Relaxed surfaces of NaTiSi2O6 (C2/c)

Miller indices refer to the conventional cell with roughly a = 9.7 Å, b = 8.9 Å, c = 5.3 Å, beta = 106.9°. A slab's termination, or an adsorbate's site, needn't be the most stable one. Unless it was free, the lattice is the bulk crystal's, which may come from another functional.

A (110) slab (4 Na, 24 O, 8 Si and 4 Ti atoms, net moment 4 μB), relaxed in r2SCAN:
40
Lattice="5.3011 0 0 1.3969 6.4332 0 0 0 27.2126" pbc="T T F"
O 0.589 0.833 7.371
O 6.072 3.661 7.757
Ti 1.264 5.577 7.946
Si 0.739 2.134 8.319
O 4.879 6.257 8.572
O 2.083 1.997 9.267
O 4.722 2.063 9.346
Na 4.085 4.257 9.285
Si 3.409 1.08 9.581
O 2.124 5.458 9.681
O 3.322 0.695 11.143
Si 1.872 4.968 11.186
O 5.763 4.125 11.272
O 3.123 3.93 11.47
Na 1.313 1.828 11.619
Si 4.518 3.886 12.345
O 1.86 6.123 12.328
O 4.724 2.427 12.943
Ti 3.97 0.581 12.976
O 4.499 5.138 13.382
O 2.199 1.295 13.83
Ti 2.728 5.852 14.237
O 1.974 4.006 14.27
O 4.838 0.31 14.885
Si 2.18 2.547 14.868
Na 5.385 4.605 15.594
O 3.575 2.503 15.742
O 0.935 2.308 15.94
Si 4.826 1.466 16.026
O 3.376 5.738 16.07
O 4.574 0.975 17.531
Si 3.289 5.353 17.632
Na 2.613 2.176 17.928
O 1.976 4.37 17.867
O 4.615 4.436 17.946
O 1.819 0.176 18.641
Si 5.959 4.299 18.893
Ti 5.434 0.856 19.267
O 0.626 2.772 19.456
O 6.109 5.6 19.842

A (20-1) slab (6 Na, 36 O, 12 Si and 6 Ti atoms, net moment 2 μB), relaxed in r2SCAN:
60
Lattice="7.5252 0 0 -2.2838 7.1703 0 0 0 28.2772" pbc="T T F"
Si 3.396 3.464 7.981
O 4.507 4.79 7.957
Na 3.312 0.439 8.58
O -0.251 5.105 8.566
O 2.262 4.303 9.005
Ti 5.526 5.628 9.13
O 4.219 2.471 9.212
Si 0.724 4.182 9.484
O 4.474 7.138 9.607
O 0.278 2.625 9.704
O -0.72 7.105 10.388
O 5.27 4.507 10.56
Si 4.672 2.981 10.678
Ti -0.029 1.166 10.791
O 0.685 4.914 10.971
Na 3.095 5.518 11.074
O 5.758 2.056 11.476
Si 0.212 6.394 11.514
O 3.318 3.187 11.554
O 3.857 0.032 11.777
O 1.122 1.864 12.293
O 4.448 6.979 12.388
Si 2.392 2.712 12.8
Na -0.526 3.654 12.936
O -0.618 6.105 12.877
Ti 5.049 0.771 13.099
O 1.788 4.086 13.464
Si 5.373 6.175 13.471
O 4.947 4.674 13.817
O 3.431 2.033 13.878
O 6.119 1.988 14.4
O 2.319 6.517 14.46
Si 1.893 5.016 14.806
O -2.047 7.106 14.813
Ti 4.501 3.25 15.178
Na 2.551 0.366 15.341
O 0.358 5.086 15.4
Si -0.367 1.309 15.478
O 2.818 4.212 15.889
O 0.902 2.157 15.984
O 5.693 3.989 16.5
O 6.232 0.834 16.724
O 3.792 1.965 16.802
Si -0.471 4.797 16.763
Na 4.171 5.673 17.204
O -0.944 6.277 17.306
Ti 2.053 2.855 17.487
Si 4.877 1.04 17.599
O 1.996 6.684 17.717
O 0.46 4.086 17.889
O 1.747 1.395 18.574
O 2.792 4.054 18.671
Si -0.983 7.01 18.793
O 5.331 1.55 19.065
Ti 1.74 5.563 19.147
O 5.004 6.888 19.272
Na 6.238 3.582 19.697
O -0.008 6.086 19.711
Si 6.154 0.557 20.297
O 2.759 6.401 20.321

A (310) slab (8 Na, 48 O, 16 Si and 8 Ti atoms, net moment 4 μB), relaxed in r2SCAN:
80
Lattice="5.3011 0 0 1.3969 14.1123 0 0 0 26.1623" pbc="T T F"
Si 2.641 9.911 7.591
O 0.365 0.266 7.821
O 0.953 6.999 7.835
Na 1.352 2.455 8.006
O 4.484 13.374 8.006
O 4.263 9.283 8.061
O 2.943 4.956 8.229
O 5.683 4.551 8.343
O 2.583 11.481 8.397
Si 1.521 5.696 8.644
Si 5.483 8.304 8.572
Ti 4.118 0.596 8.666
O 4.131 2.585 8.708
O 1.49 9.254 8.858
Ti 2.872 13.193 8.912
Si 4.211 4.192 8.992
Na 5.456 11.289 9.164
O 2.219 0.982 9.609
O 4.774 7.579 9.853
O 6.279 13.718 10.121
O 1.689 6.035 10.235
O 4.301 4.696 10.548
Na 2.757 8.356 10.658
O 3.439 12.594 10.715
Si 2.191 1.61 11.088
O 1.981 3.203 11.107
Ti 5.294 6.569 11.339
O 4.652 10.399 11.456
O 2.001 10.467 11.491
Si 4.857 0.108 11.677
Ti 2.624 4.942 11.749
Si 3.346 11.37 11.747
O 3.6 1.184 11.816
O 0.905 1.003 11.913
O 6.076 8.239 12.158
Na 5.259 3.234 12.296
Si 5.986 9.832 12.255
O 3.531 6.739 12.383
O 0.858 5.388 12.827
O 6.086 13.106 12.785
O 3.333 11.795 13.335
O 3.406 4.077 13.377
O 5.961 10.443 13.779
Si 3.506 7.351 13.907
Na 4.233 13.948 13.866
O 3.416 8.943 14.004
O 1.889 2.067 14.249
O 4.495 1.887 14.346
Si 0.845 5.813 14.416
Ti 1.567 12.24 14.413
Si 3.238 2.963 14.485
O 2.19 6.715 14.671
O 4.84 6.784 14.706
Ti 4.198 10.614 14.823
Si 0.603 1.461 15.074
O 2.21 13.979 15.055
O 0.752 4.589 15.447
Na 1.434 8.827 15.504
O 5.191 12.486 15.615
O 2.502 11.147 15.928
O 3.213 3.465 16.041
O 4.718 9.604 16.309
O 0.575 2.089 16.554
Na 4.035 5.894 16.998
Si 5.281 12.99 17.171
Ti 1.319 3.989 17.25
O 2.701 7.928 17.304
O 3.964 0.485 17.455
Ti 3.976 2.474 17.496
Si 2.669 11.486 17.518
Si 4.009 8.879 17.591
O 1.607 5.702 17.765
O 3.809 12.632 17.819
O 1.248 12.226 17.933
O 5.228 7.899 18.101
Na 1.442 0.615 18.156
O 5.008 3.809 18.156
O 2.429 2.805 18.341
O 3.238 10.184 18.327
Si 1.55 7.271 18.572
